Relaxed structures from a DFT study of an O vacancy near the interface of amorphous Al2O3 on amorphous InGaZn4O7

They can include metastable forms and reference structures, such as a clean host or a free molecule. Learned potentials proposed many of the starting structures, and made any amorphous part.

A reaction's end (Al52Ga11H2In11O154Zn44), relaxed in r2SCAN:
274
Lattice="11 0 0 0 11 0 0 0 25.5228" pbc="T T T"
Al 3.619 1.343 0.045
Zn 3.561 4.379 0.039
Zn 0.556 1.322 0.207
O 5.509 3.865 0.162
O 8.57 7.754 0.171
Al 10.68 4.571 0.34
Zn 2.261 6.949 0.356
Zn 10.525 7.895 0.44
Zn 5.093 8.633 0.37
Ga 6.652 0.497 0.502
O 7.013 9.727 0.573
In 7.573 5.818 0.654
O 3.209 8.828 0.782
Zn 8.628 2.296 1.425
O 2.997 5.592 1.437
O 6.019 7.197 1.424
O 3.957 1.861 1.705
O 10.432 1.547 1.843
O 6.881 1.357 2.116
O 7.77 3.979 2.058
O 10.854 4.466 2.133
O 0.873 7.595 2.092
In 7.756 8.454 2.118
In 5.711 3.186 2.264
Zn 4.47 6.514 2.374
Zn 1.357 5.695 2.574
O 8.7 6.598 2.564
Zn 2.368 8.886 2.62
Zn 10.735 10.891 2.815
O 9.549 9.363 2.967
O 1.686 10.667 3.05
Ga 3.061 0.942 3.057
Zn 0.344 2.774 3.165
O 4.886 4.872 3.314
Zn 10.49 7.676 3.531
In 8.956 4.814 3.635
O 3.808 7.904 3.615
O 6.963 9.58 3.659
Zn 6.33 0.614 3.848
O 2.171 2.424 3.808
O 4.419 10.975 3.825
O 5.504 2.505 4.383
O 1.965 5.454 4.44
Zn 5.27 8.955 4.444
Ga 8.66 10.011 4.613
O 10.218 3.364 4.708
In 3.448 3.836 4.652
O 10.303 0.161 4.812
Zn 5.761 5.746 4.822
O 0.94 8.371 4.848
O 9.964 6.301 5.039
Zn 2.62 7.294 5.066
Zn 1.048 10.319 5.226
O 7.579 5.002 5.274
O 7.685 0.439 5.364
O 6.374 7.376 5.569
Zn 4.335 0.541 5.696
In 0.395 4.822 5.746
O 8.934 8.636 5.812
Zn 9.461 1.566 5.934
Ga 8.147 6.852 5.924
O 4.667 4.653 6.082
O 2.48 0.258 6.176
In 6.482 3.231 6.177
O 5.084 9.762 6.213
In 10.772 7.963 6.603
O 1.853 3.573 6.664
O 3.3 7.726 6.814
Zn 6.673 10.791 6.924
O 5.431 1.463 7.045
Zn 1.54 1.647 7.012
O 8.244 2.481 7.153
Zn 5.408 8.155 7.247
O 0.6 6.173 7.416
O 0.812 9.523 7.442
Zn 2.88 9.603 7.388
O 10.747 1.483 7.624
O 8.751 6.872 7.746
Zn 4.716 5.131 7.947
O 6.278 4.043 8.205
Zn 2.372 6.803 8.193
O 6.802 9.585 8.427
Ga 1.992 3.832 8.518
O 5.614 6.757 8.54
Zn 4.264 1.197 8.575
Zn 9.742 2.87 8.57
Zn 0.099 10.832 8.669
Zn 7.043 2.367 8.795
Zn 7.323 5.617 8.874
Zn 10.242 5.73 8.903
O 3.874 10.315 8.917
O 2.609 2.144 8.951
O 3.142 5.133 9.095
In 8.4 8.495 9.214
O 0.413 4.042 9.399
O 8.82 4.469 9.386
O 9.569 10.143 9.71
O 2.331 7.778 9.797
O 5.734 1.389 9.921
O 8.589 2.046 10.1
Zn 5.726 10.222 10.057
O 10.382 7.164 10.209
O 1.178 10.98 10.312
O 7.538 7.054 10.448
Zn 5.553 7.296 10.389
In 2.857 9.629 10.683
Ga 8.582 0.359 10.811
In 2.167 1.716 11.025
Ga 1.03 7.323 10.969
Ga 8.469 3.692 11.15
Zn 3.52 5.144 11.085
O 4.764 8.847 11.218
O 6.639 3.913 11.325
O 7.234 10.273 11.311
Ga 5.482 2.457 11.379
Zn 0.385 4.423 11.36
Zn 10.815 10.03 11.527
O 3.797 3.25 11.605
O 3.535 0.338 11.791
Zn 8.973 6.917 11.791
O 9.626 4.967 11.927
O 1.724 5.81 11.938
O 4.933 6.146 11.927
O 0.718 2.696 12.127
O 1.196 8.784 12.066
O 9.726 0.437 12.235
Zn 6.484 5.319 12.732
O 9.444 8.617 12.68
O 8.48 2.704 12.938
Zn 4.756 7.873 12.948
Zn 7.797 9.595 13.045
O 5.718 1.566 13.076
Ga 10.203 2.008 13.166
Al 4.16 0.577 13.401
O 7.972 6.242 13.608
Al 2.043 6.116 13.749
Zn 4.236 3.431 13.75
Zn 0.009 8.478 13.776
O 3.051 7.549 13.856
Zn 9.603 5.229 13.968
Ga 7.094 2.411 14.122
O 6.289 8.336 14.085
O 3.255 1.806 14.162
Zn 1.555 2.699 14.193
O 0.314 1.151 14.293
O 6.116 4.062 14.268
O 2.688 4.565 14.298
O 4.195 10.036 14.331
O 10.639 3.691 14.427
O 0.4 6.583 14.366
O 7.211 10.619 14.609
Al 2.86 8.923 14.939
O 1.226 9.571 14.853
Al 7.505 7.334 14.953
Al 5.757 9.778 15.242
Al 0.399 10.993 15.527
O 7.814 1.87 15.761
O 8.812 8.093 15.798
Al 8.137 0.154 15.98
Al 5.873 4.743 16.007
O 4.342 5.694 16.002
O 9.762 10.491 15.992
H 2.04 6.335 16.121
O 1.621 3.186 16.202
O 4.636 3.233 16.165
Al 10.848 3.92 16.171
Al 3.122 4.298 16.151
O 9.703 5.559 16.172
O 6.834 6.343 16.24
Al 0.319 6.494 16.219
O 5.336 0.182 16.53
O 3.178 8.436 16.59
O 6.169 8.864 16.698
O 7.316 4.117 16.932
Al 9.729 8.975 16.94
O 0.989 0.504 17.019
Al 4.877 1.779 17.124
H 0.666 5.101 17.108
O 0.283 8.09 17.074
O 9.9 2.928 17.194
Al 8.37 5.455 17.371
Al 3.525 6.5 17.412
Al 1.65 1.978 17.505
Al 8.003 2.569 17.489
O 7.719 10.922 17.71
Al 6.382 7.482 17.813
Al 1.891 8.642 17.811
O 3.314 1.534 17.946
O 3.041 4.745 17.89
Al 6.045 10.223 17.959
O 6.205 2.299 18.227
O 5.009 6.555 18.451
O 7.744 6.629 18.559
O 2.41 7.194 18.617
O 9.524 9.434 18.657
O 2.192 10.019 18.836
O 1.114 2.93 18.893
O 8.835 1.878 19.008
Al 10.211 3.112 19.036
O 9.14 4.597 18.955
O 6.004 8.82 19.105
Al 8.937 0.12 19.204
Al 3.313 0.32 19.237
O 5.07 0.108 19.308
Al 2.498 4.177 19.454
Al 5.751 3.091 19.713
O 6.463 4.685 20.039
Al 10.011 8.49 20.046
O 3.946 3.122 20.082
O 1.138 5.285 20.061
Al 8.205 5.616 20.082
Al 5.199 5.921 20.092
O 0.734 8.394 20.163
O 10.68 0.247 20.267
Al 2.028 6.956 20.332
O 9.355 6.973 20.439
Al 1.175 10.133 20.427
O 7.761 10.828 20.543
O 3.568 5.582 20.633
Al 5.047 8.636 20.581
Al 6.097 0.336 20.825
O 2.451 0.408 20.787
O 10.516 3.049 20.894
O 3.315 8.332 20.981
O 5.889 2.054 21.139
O 5.854 7.149 21.202
Al 0.571 4.356 21.414
Al 10.731 1.449 21.637
O 9.505 9.171 21.626
O 5.306 9.989 21.66
Al 4.24 2.629 21.831
O 2.189 3.749 22.04
O 8.382 5.526 21.988
O 1.834 6.629 22.141
Al 9.026 7.279 22.165
Al 8.412 10.492 22.211
O 0.96 10.046 22.367
O 9.233 1.14 22.512
Al 3.283 5.33 22.506
Al 2.345 0.313 22.578
O 3.951 1.149 22.773
O 4.711 4.076 22.806
Al 2.974 8.066 22.751
O 1.054 1.614 22.913
O 6.846 0.314 23.013
O 10.791 4.79 22.963
O 7.641 7.906 23.015
Al 5.976 7.206 23.089
O 4.208 6.821 23.17
Al 8.949 4.575 23.324
O 10.434 7.477 23.262
O 7.548 3.37 23.395
Al 10.617 9.293 23.369
Al 5.076 10.57 23.383
O 3.263 9.841 23.494
Al 7.904 1.654 23.554
Al 0.816 6.346 23.655
Al 1.633 3.253 23.768
O 8.972 9.942 23.88
Al 6.034 4.201 23.996
O 2.276 5.08 24.089
O 5.763 8.861 24.09
O 6.533 5.863 24.212
O 1.936 7.857 24.227
Al 7.709 8.883 24.544
O 3.007 2.725 24.761
Al 2.121 9.561 25.011
O 5.05 0.41 25.087
O 0.387 3.145 25.108
O 9.074 4.732 25.112
O 0.296 9.528 25.088
O 8.033 1.473 25.282
O 0.345 6.138 25.428
O 2.175 0.31 25.517

A reaction's end (Al52Ga11H2In11O154Zn44), relaxed in r2SCAN:
274
Lattice="11 0 0 0 11 0 0 0 25.5228" pbc="T T T"
Al 3.61 1.344 0.042
Zn 3.549 4.366 0.07
Zn 0.542 1.311 0.236
O 5.495 3.857 0.159
O 8.56 7.74 0.174
Al 10.677 4.55 0.358
Zn 2.216 6.984 0.438
Zn 5.078 8.627 0.424
Ga 6.624 0.484 0.526
Zn 10.501 7.88 0.485
O 6.994 9.716 0.6
In 7.553 5.784 0.696
O 3.197 8.85 0.8
Zn 8.605 2.284 1.442
O 2.983 5.579 1.44
O 5.997 7.183 1.427
O 3.929 1.868 1.694
O 10.401 1.523 1.823
O 6.853 1.353 2.123
O 7.723 3.949 2.06
O 10.849 4.436 2.137
O 0.882 7.578 2.072
In 7.742 8.416 2.145
In 5.671 3.166 2.291
Zn 4.463 6.48 2.393
O 8.659 6.542 2.523
Zn 1.347 5.651 2.6
Zn 2.371 8.879 2.665
Zn 10.72 10.867 2.795
O 9.552 9.316 2.961
O 1.677 10.665 3.009
Ga 3.055 0.935 3.06
Zn 0.324 2.742 3.174
O 4.874 4.841 3.335
Zn 10.523 7.661 3.532
In 8.93 4.782 3.63
O 3.812 7.883 3.614
O 6.975 9.558 3.677
Zn 6.352 0.559 3.825
O 2.147 2.4 3.818
O 4.431 10.93 3.756
O 5.402 2.436 4.446
Zn 5.233 8.989 4.434
O 1.939 5.454 4.456
Ga 8.687 9.999 4.62
O 10.177 3.329 4.702
In 3.411 3.834 4.697
O 10.32 0.142 4.783
Zn 5.75 5.778 4.819
O 0.987 8.39 4.802
O 9.937 6.336 4.999
Zn 2.635 7.257 5.074
Zn 1.104 10.346 5.174
O 7.697 0.438 5.336
O 7.561 5.004 5.266
O 6.391 7.409 5.549
Zn 4.412 0.681 5.612
Zn 9.44 1.609 5.832
In 0.347 4.829 5.763
Ga 8.171 6.871 5.885
O 8.949 8.675 5.882
O 2.554 0.326 6.088
O 4.681 4.683 6.087
In 6.469 3.272 6.164
O 5.037 9.812 6.211
O 1.899 3.605 6.641
In 10.836 8.033 6.567
Zn 1.504 1.702 6.788
O 3.346 7.727 6.8
Zn 6.681 10.782 6.89
O 5.494 1.468 7.105
O 8.216 2.463 7.121
Zn 5.413 8.141 7.197
Zn 3.014 9.666 7.267
O 0.605 6.238 7.415
O 0.929 9.572 7.388
O 10.764 1.512 7.526
O 8.689 6.821 7.724
Zn 4.681 5.121 7.953
O 6.233 4.015 8.249
Zn 2.386 6.841 8.174
Zn 9.721 2.892 8.425
O 6.8 9.589 8.409
Zn 4.23 1.211 8.542
Ga 1.977 3.825 8.499
O 5.591 6.762 8.536
Zn 0.133 10.88 8.539
Zn 6.955 2.258 8.69
Zn 7.285 5.639 8.732
Zn 10.249 5.757 8.834
O 3.896 10.326 8.918
O 2.647 2.19 9.008
O 3.109 5.143 9.104
In 8.389 8.45 9.116
O 8.799 4.494 9.223
O 0.393 4.029 9.387
O 9.573 10.129 9.622
O 2.379 7.752 9.829
O 5.697 1.367 9.952
Zn 5.712 10.209 10.005
O 8.592 2.039 10.053
O 1.184 0.004 10.224
O 10.368 7.138 10.234
Zn 5.563 7.308 10.378
O 7.537 7.066 10.458
In 2.867 9.644 10.641
Ga 8.537 0.325 10.681
Ga 8.398 3.745 10.879
Ga 1.037 7.282 10.933
In 2.141 1.73 10.999
Zn 3.515 5.15 11.037
O 4.765 8.861 11.228
Zn 0.345 4.382 11.319
Zn 10.825 10.004 11.257
O 7.194 10.313 11.3
Ga 5.445 2.421 11.399
O 6.651 3.834 11.42
O 3.786 3.27 11.687
O 9.538 4.885 11.807
Zn 8.969 6.904 11.783
O 3.402 0.325 11.899
O 4.906 6.147 11.933
O 1.671 5.778 11.958
O 1.147 8.802 11.984
O 9.662 0.271 12.172
O 0.637 2.638 12.159
Zn 6.409 5.286 12.737
Zn 4.773 7.893 12.929
O 9.337 8.492 12.871
Ga 10.135 1.802 13.02
Zn 7.798 9.651 12.999
O 5.619 1.565 13.149
O 8.519 2.722 13.173
Al 4.042 0.607 13.489
Zn 0.07 8.655 13.631
Zn 4.153 3.465 13.727
Zn 9.192 4.649 13.723
Al 2.014 6.145 13.708
O 7.942 6.101 13.674
O 3.056 7.567 13.827
O 6.329 8.35 14.099
Ga 7.001 2.373 14.176
Zn 1.438 2.806 14.155
O 3.135 1.858 14.261
O 6.061 4.057 14.328
O 2.637 4.625 14.4
O 0.526 6.832 14.447
O 4.188 10.052 14.416
O 0.082 1.335 14.468
O 10.762 4.018 14.472
O 7.208 10.669 14.611
O 1.254 9.72 14.808
Al 7.519 7.293 14.926
Al 2.834 8.921 14.93
Al 5.789 9.776 15.254
Al 0.338 0.046 15.556
O 7.718 1.904 15.85
Al 10.624 6.973 15.917
O 9.029 7.838 15.861
Al 8.089 0.208 16.008
Al 5.882 4.786 16.049
O 9.682 10.45 15.96
O 4.267 5.689 16.078
Al 10.813 3.885 16.178
Al 3.145 4.243 16.218
H 1.61 6.148 16.249
O 6.723 6.415 16.206
O 4.651 3.233 16.255
O 1.536 3.302 16.34
O 5.348 0.159 16.594
O 3.068 8.282 16.556
O 10.105 5.499 16.685
O 6.373 8.902 16.707
H 1.464 5.908 16.947
O 7.392 4.201 16.988
Al 9.661 9.072 17.047
O 0.857 0.573 17.072
O 0.238 8.231 17.065
Al 4.88 1.762 17.186
O 9.843 2.974 17.261
Al 7.961 2.575 17.55
Al 3.605 6.471 17.546
Al 1.616 1.995 17.577
Al 8.584 5.319 17.642
Al 6.44 7.448 17.803
Al 1.853 8.611 17.834
O 7.752 10.953 17.753
O 3.287 1.514 17.958
O 3.01 4.745 17.96
Al 6.088 10.228 18.012
O 6.21 2.334 18.262
O 5.084 6.508 18.502
O 7.811 6.605 18.567
O 2.415 7.18 18.648
O 9.46 9.432 18.741
O 2.2 10.014 18.809
O 1.094 2.928 18.972
O 8.808 1.888 19.071
Al 10.205 3.063 19.144
O 5.959 8.792 19.086
O 9.153 4.551 19.178
O 5.095 0.127 19.348
Al 8.936 0.141 19.29
Al 3.329 0.298 19.26
Al 2.508 4.179 19.561
Al 5.765 3.089 19.77
O 3.962 3.105 20.108
O 6.476 4.682 20.101
O 1.111 5.297 20.083
O 0.722 8.4 20.133
Al 9.994 8.486 20.113
Al 8.171 5.621 20.222
Al 5.205 5.903 20.163
O 10.669 0.256 20.275
Al 2.01 6.957 20.368
Al 1.167 10.135 20.436
O 9.327 6.979 20.507
O 3.557 5.565 20.643
Al 5.037 8.62 20.597
O 7.744 10.801 20.581
O 2.449 0.382 20.791
Al 6.099 0.335 20.927
O 10.514 3.021 20.968
O 3.303 8.312 20.985
O 5.91 2.063 21.184
O 5.869 7.147 21.221
Al 0.544 4.365 21.446
Al 10.733 1.42 21.698
O 9.515 9.184 21.67
O 5.286 9.957 21.681
Al 4.25 2.619 21.867
O 2.178 3.752 22.017
O 8.353 5.547 22.069
O 1.821 6.633 22.158
Al 9.019 7.287 22.24
Al 8.395 10.467 22.26
O 0.938 10.053 22.365
O 9.219 1.117 22.536
Al 3.272 5.322 22.538
Al 2.344 0.296 22.599
O 3.958 1.122 22.758
O 4.71 4.085 22.802
Al 2.966 8.056 22.778
O 1.071 1.606 22.921
O 6.821 0.307 22.99
O 10.766 4.809 22.975
O 7.62 7.951 23.026
Al 5.968 7.214 23.132
O 4.205 6.811 23.162
O 10.438 7.487 23.292
O 7.535 3.365 23.395
Al 8.94 4.561 23.373
Al 10.613 9.301 23.415
Al 5.055 10.53 23.416
O 3.246 9.823 23.49
Al 7.88 1.649 23.568
Al 0.816 6.344 23.695
Al 1.64 3.245 23.779
O 8.959 9.944 23.921
Al 6.025 4.205 24.015
O 2.259 5.062 24.083
O 5.733 8.852 24.12
O 6.532 5.865 24.219
O 1.94 7.842 24.254
Al 7.699 8.883 24.594
O 3.042 2.725 24.722
Al 2.113 9.557 25.037
O 5.034 0.396 25.085
O 0.396 3.137 25.101
O 9.065 4.7 25.142
O 0.294 9.52 25.109
O 7.993 1.458 25.285
O 0.327 6.122 25.439
O 2.165 0.322 25.457

A reaction's end (Al52Ga11H2In11O154Zn44), relaxed in r2SCAN:
274
Lattice="11 0 0 0 11 0 0 0 25.5228" pbc="T T T"
Al 3.614 1.343 0.046
Zn 3.557 4.379 0.039
Zn 0.551 1.321 0.207
O 5.505 3.866 0.162
O 8.566 7.753 0.171
Al 10.676 4.571 0.34
Zn 2.257 6.949 0.356
Zn 10.521 7.895 0.44
Zn 5.089 8.632 0.37
Ga 6.648 0.497 0.503
O 7.008 9.727 0.573
In 7.569 5.817 0.654
O 3.205 8.828 0.782
Zn 8.624 2.296 1.425
O 2.993 5.591 1.437
O 6.014 7.197 1.425
O 3.953 1.861 1.706
O 10.428 1.547 1.843
O 6.877 1.357 2.116
O 7.766 3.979 2.058
O 10.85 4.466 2.134
O 0.869 7.595 2.093
In 7.752 8.454 2.118
In 5.707 3.186 2.264
Zn 4.466 6.514 2.375
Zn 1.352 5.695 2.574
O 8.695 6.598 2.564
Zn 2.364 8.886 2.62
Zn 10.73 10.891 2.814
O 9.545 9.363 2.967
Ga 3.057 0.942 3.057
O 1.681 10.667 3.051
Zn 0.34 2.774 3.165
O 4.881 4.871 3.314
Zn 10.485 7.676 3.531
In 8.951 4.814 3.635
O 3.804 7.904 3.616
O 6.959 9.581 3.659
Zn 6.325 0.615 3.849
O 2.167 2.424 3.809
O 4.414 10.976 3.826
O 5.501 2.505 4.383
O 1.96 5.454 4.441
Zn 5.267 8.953 4.445
Ga 8.655 10.011 4.614
O 10.214 3.364 4.708
In 3.444 3.836 4.651
O 10.298 0.161 4.812
Zn 5.756 5.745 4.822
O 0.935 8.371 4.849
O 9.96 6.301 5.04
Zn 2.616 7.294 5.067
Zn 1.044 10.319 5.223
O 7.574 5.002 5.274
O 7.681 0.439 5.365
O 6.368 7.375 5.569
Zn 4.329 0.538 5.698
In 0.39 4.821 5.746
O 8.929 8.636 5.813
Zn 9.456 1.566 5.935
Ga 8.142 6.852 5.925
O 4.662 4.653 6.083
O 2.473 0.256 6.179
In 6.477 3.231 6.177
O 5.082 9.762 6.212
In 10.767 7.962 6.603
O 1.847 3.572 6.665
O 3.294 7.727 6.816
Zn 6.669 10.791 6.925
O 5.426 1.462 7.045
Zn 1.535 1.646 7.013
O 8.239 2.481 7.154
Zn 5.401 8.156 7.248
O 0.595 6.172 7.416
O 0.805 9.521 7.447
Zn 2.87 9.602 7.392
O 10.741 1.483 7.625
O 8.746 6.871 7.747
Zn 4.71 5.131 7.947
O 6.273 4.043 8.205
Zn 2.366 6.803 8.194
O 6.797 9.586 8.429
Ga 1.986 3.832 8.519
O 5.608 6.757 8.54
Zn 4.259 1.196 8.575
Zn 9.736 2.869 8.571
Zn 0.092 10.832 8.671
Zn 7.037 2.367 8.796
Zn 7.318 5.617 8.876
Zn 10.237 5.729 8.903
O 3.868 10.314 8.918
O 2.604 2.144 8.952
O 3.136 5.133 9.096
In 8.396 8.495 9.213
O 0.408 4.042 9.4
O 8.815 4.469 9.387
O 9.562 10.143 9.713
O 2.326 7.778 9.797
O 5.728 1.39 9.921
O 8.583 2.046 10.101
Zn 5.721 10.223 10.059
O 10.376 7.165 10.209
O 1.173 10.98 10.313
O 7.533 7.054 10.449
Zn 5.548 7.296 10.389
In 2.852 9.629 10.685
Ga 8.575 0.36 10.813
In 2.162 1.715 11.027
Ga 1.024 7.323 10.97
Zn 3.515 5.144 11.086
Ga 8.463 3.692 11.151
O 4.759 8.847 11.219
O 6.633 3.913 11.326
O 7.227 10.277 11.315
Ga 5.477 2.457 11.38
Zn 0.379 4.423 11.361
Zn 10.81 10.03 11.528
O 3.792 3.25 11.606
O 3.53 0.338 11.793
Zn 8.968 6.918 11.792
O 9.621 4.967 11.928
O 1.719 5.81 11.938
O 4.927 6.146 11.928
O 0.713 2.696 12.128
O 1.19 8.784 12.066
O 9.722 0.438 12.236
Zn 6.478 5.319 12.733
O 9.438 8.617 12.681
O 8.474 2.704 12.94
Zn 4.752 7.873 12.949
Zn 7.792 9.596 13.046
O 5.713 1.566 13.077
Ga 10.197 2.009 13.168
Al 4.155 0.577 13.402
O 7.966 6.243 13.608
Al 2.038 6.117 13.749
Zn 4.231 3.432 13.751
Zn 0.004 8.477 13.777
O 3.045 7.549 13.856
Zn 9.597 5.229 13.97
Ga 7.089 2.41 14.123
O 6.284 8.337 14.086
O 3.25 1.806 14.163
Zn 1.55 2.699 14.193
O 0.31 1.15 14.293
O 6.111 4.062 14.269
O 2.683 4.565 14.298
O 4.19 10.036 14.333
O 10.634 3.69 14.427
O 0.395 6.583 14.367
O 7.206 10.619 14.611
Al 2.855 8.922 14.94
O 1.221 9.571 14.854
Al 7.5 7.335 14.954
Al 5.752 9.778 15.244
Al 0.395 10.993 15.528
O 7.809 1.87 15.762
O 8.807 8.093 15.799
Al 8.133 0.154 15.981
Al 5.868 4.743 16.008
O 4.337 5.694 16.002
O 9.757 10.491 15.992
H 2.034 6.332 16.123
O 1.616 3.186 16.203
O 4.631 3.234 16.166
Al 10.842 3.92 16.172
Al 3.117 4.298 16.151
O 9.697 5.559 16.171
O 6.829 6.342 16.241
Al 0.313 6.494 16.22
O 5.331 0.182 16.531
O 3.172 8.434 16.591
O 6.163 8.864 16.698
O 7.311 4.117 16.932
Al 9.724 8.975 16.941
O 0.985 0.504 17.019
Al 4.872 1.78 17.125
H 0.659 5.101 17.109
O 0.278 8.089 17.075
O 9.895 2.927 17.195
Al 8.364 5.456 17.37
Al 3.519 6.5 17.412
Al 1.645 1.979 17.506
Al 7.998 2.57 17.49
O 7.714 10.922 17.711
Al 6.377 7.483 17.815
Al 1.886 8.642 17.813
O 3.31 1.534 17.947
O 3.037 4.746 17.89
Al 6.04 10.223 17.959
O 6.2 2.299 18.227
O 5.004 6.555 18.451
O 7.74 6.629 18.56
O 2.405 7.193 18.618
O 9.519 9.435 18.657
O 2.187 10.02 18.836
O 1.109 2.931 18.894
O 8.83 1.879 19.009
Al 10.206 3.112 19.037
O 9.136 4.597 18.955
O 6 8.82 19.106
Al 8.932 0.121 19.205
Al 3.309 0.321 19.238
O 5.066 0.108 19.309
Al 2.494 4.178 19.454
Al 5.747 3.091 19.715
O 6.458 4.685 20.039
Al 10.006 8.491 20.047
O 3.942 3.122 20.082
O 1.134 5.285 20.062
Al 8.201 5.616 20.082
Al 5.194 5.921 20.092
O 0.73 8.394 20.163
O 10.675 0.247 20.268
Al 2.024 6.956 20.333
O 9.351 6.973 20.439
Al 1.171 10.133 20.428
O 7.756 10.828 20.544
O 3.564 5.581 20.634
Al 5.042 8.636 20.582
Al 6.093 0.336 20.826
O 2.447 0.408 20.787
O 10.511 3.049 20.894
O 3.311 8.332 20.981
O 5.885 2.054 21.141
O 5.849 7.149 21.203
Al 0.567 4.355 21.415
Al 10.726 1.449 21.638
O 9.501 9.171 21.626
O 5.301 9.989 21.661
Al 4.234 2.629 21.832
O 2.186 3.748 22.041
O 8.378 5.525 21.989
O 1.83 6.629 22.142
Al 9.022 7.279 22.165
Al 8.408 10.492 22.212
O 0.955 10.045 22.367
O 9.229 1.14 22.513
Al 3.279 5.33 22.506
Al 2.34 0.313 22.579
O 3.947 1.149 22.774
O 4.706 4.076 22.807
Al 2.97 8.066 22.752
O 1.049 1.614 22.914
O 6.842 0.314 23.014
O 10.788 4.789 22.963
O 7.637 7.906 23.015
Al 5.971 7.206 23.089
O 4.204 6.821 23.171
Al 8.945 4.574 23.324
O 10.429 7.477 23.262
O 7.544 3.37 23.395
Al 10.613 9.293 23.369
Al 5.072 10.57 23.384
O 3.259 9.841 23.495
Al 7.9 1.654 23.555
Al 0.812 6.346 23.656
Al 1.629 3.253 23.769
O 8.967 9.942 23.88
Al 6.03 4.201 23.996
O 2.271 5.08 24.09
O 5.758 8.861 24.09
O 6.529 5.863 24.212
O 1.932 7.857 24.228
Al 7.704 8.883 24.544
O 3.003 2.725 24.762
Al 2.117 9.561 25.012
O 5.046 0.41 25.088
O 0.383 3.145 25.109
O 9.07 4.732 25.112
O 0.292 9.528 25.089
O 8.028 1.472 25.282
O 0.341 6.138 25.429
O 2.171 0.31 25.518
